Relaxed crystal structures

CsGaHP3O10 (P2/c), relaxed in r2SCAN:
{"group": "P2/c", "cell": {"a": 8.82, "b": 4.989, "c": 11.839, "beta": 117.05}, "sites": [["Cs", "2e", 0, 0.4895, 0.25], ["Ga", "2b", 0.5, 0.5, 0], ["H", "2a", 0, 0, 0], ["P", "2f", 0.5, 0.261, 0.25], ["P", "4g", 0.2771, 0.0004, 0.0059], ["O", "4g", 0.0868, 0.0569, 0.9506], ["O", "4g", 0.3082, 0.2948, 0.4961], ["O", "4g", 0.3552, 0.1852, 0.9456], ["O", "4g", 0.3563, 0.066, 0.1559], ["O", "4g", 0.4225, 0.4145, 0.3195]]}

CsGaHP3O10 (C2), relaxed in r2SCAN:
{"group": "C2", "cell": {"a": 9.062, "b": 8.759, "c": 6.23, "beta": 111.89}, "sites": [["Cs", "2b", 0, 0.321, 0.5], ["Ga", "2a", 0, -0.0146, 0], ["H", "2a", 0, 0.5754, 0], ["P", "2b", 0, 0.8889, 0.5], ["P", "4c", 0.8181, 0.7042, 0.1056], ["O", "4c", 0.9409, 0.5783, 0.1427], ["O", "4c", 0.6495, 0.6506, 0.034], ["O", "4c", 0.834, 0.8314, 0.9505], ["O", "4c", 0.8568, 0.7793, 0.3616], ["O", "4c", 0.0517, 0.9814, 0.3382]]}

GaP3O9 (P-6c2), relaxed in r2SCAN:
{"group": "P-6c2", "cell": {"a": 6.529, "c": 9.469}, "sites": [["Ga", "2c", "1/3", "2/3", 0], ["P", "6k", 0.0649, 0.2877, 0.25], ["O", "6k", 0.2433, 0.1874, 0.25], ["O", "12l", 0.089, 0.4163, 0.1158]]}

GaBP2O8 (I-4), relaxed in r2SCAN:
{"group": "I-4", "cell": {"a": 6.587, "c": 13.787}, "sites": [["B", "2a", 0, 0, 0], ["B", "2c", 0, 0.5, 0.25], ["Ga", "2b", 0, 0, 0.5], ["Ga", "2d", 0, 0.5, 0.75], ["P", "8g", 0.2145, 0.234, 0.1265], ["O", "8g", 0.0353, 0.183, 0.059], ["O", "8g", 0.4082, 0.2862, 0.0705], ["O", "8g", 0.162, 0.4202, 0.1883], ["O", "8g", 0.2603, 0.0461, 0.1878]]}

Ga2B3P5O20 (C2), relaxed in r2SCAN:
{"group": "I2", "cell": {"a": 10.186, "b": 6.929, "c": 10.238, "beta": 89.52}, "sites": [["B", "2a", 0, 0, 0], ["B", "4c", 0.7989, 0.0168, 0.389], ["Ga", "4c", 0.4036, 0.0215, 0.2039], ["P", "2b", 0, 0.229, 0.5], ["P", "4c", 0.187, 0.2686, 0.0788], ["P", "4c", 0.6153, 0.2814, 0.3048], ["O", "4c", 0.1191, 0.1176, 0.9936], ["O", "4c", -0.0029, 0.8801, 0.1186], ["O", "4c", 0.9296, 0.1065, 0.3968], ["O", "4c", 0.693, 0.1583, 0.402], ["O", "4c", 0.7889, 0.8756, 0.4954], ["O", "4c", 0.7889, 0.9244, 0.2605], ["O", "4c", 0.553, 0.1634, 0.1959], ["O", "4c", 0.2588, 0.1732, 0.1926], ["O", "4c", 0.4151, 0.9063, 0.3633], ["O", "4c", 0.3964, 0.8519, 0.0693]]}

GaBP2O8 (P3221), relaxed in r2SCAN:
{"group": "P3_221", "cell": {"a": 4.635, "c": 21.414}, "sites": [["Ga", "3b", 0.472, 0, "1/6"], ["B", "3a", 0.4614, 0, "2/3"], ["P", "6c", 0.4636, 0.0077, 0.4089], ["O", "6c", 0.4031, 0.3188, 0.2002], ["O", "6c", 0.4085, 0.2651, 0.6917], ["O", "6c", 0.3769, 0.2682, 0.4308], ["O", "6c", 0.4258, 0.2864, 0.9499]]}

Ga2B3P5O20 (P1), relaxed in r2SCAN:
{"group": "P1", "cell": {"a": 6.493, "b": 8.213, "c": 8.078, "alpha": 78.74, "beta": 66.28, "gamma": 66.57}, "sites": [["Ga", "1a", 0, 0, 0], ["Ga", "1a", 0.1983, 0.4101, 0.194], ["B", "1a", 0.5826, 0.2079, 0.6087], ["B", "1a", 0.7964, 0.6066, 0.7907], ["B", "1a", 0.3916, 0.7989, 0.4117], ["P", "1a", 0.1346, 0.3199, 0.8729], ["P", "1a", 0.7243, 0.5043, 0.5257], ["P", "1a", 0.3918, 0.7148, 0.0897], ["P", "1a", 0.9244, 0.8966, 0.6911], ["P", "1a", 0.5506, 0.0869, 0.3247], ["O", "1a", 0.0146, 0.1995, 0.8585], ["O", "1a", 0.8231, -0.0069, 0.2419], ["O", "1a", 0.3055, 0.8987, 1.0016], ["O", "1a", 0.8828, 0.9045, 0.8897], ["O", "1a", 0.248, 0.6109, 0.0776], ["O", "1a", -0.0039, 0.4349, 0.4276], ["O", "1a", 0.4846, 0.2491, 0.1998], ["O", "1a", 0.0644, 0.3416, 0.0744], ["O", "1a", 0.6105, 0.3758, 0.5172], ["O", "1a", 0.4119, 0.2426, 0.7942], ["O", "1a", 0.8186, 0.0795, 0.6062], ["O", "1a", 0.4811, 0.1388, 0.5175], ["O", "1a", 0.7992, 0.774, 0.6857], ["O", "1a", 0.6631, 0.6281, 0.9866], ["O", "1a", 0.047, 0.4953, 0.7689], ["O", "1a", 0.6782, 0.5275, 0.7236], ["O", "1a", 0.4102, 0.9712, 0.3326], ["O", "1a", 0.1968, 0.8222, 0.589], ["O", "1a", 0.6189, 0.6822, 0.433], ["O", "1a", 0.3433, 0.7186, 0.2912]]}
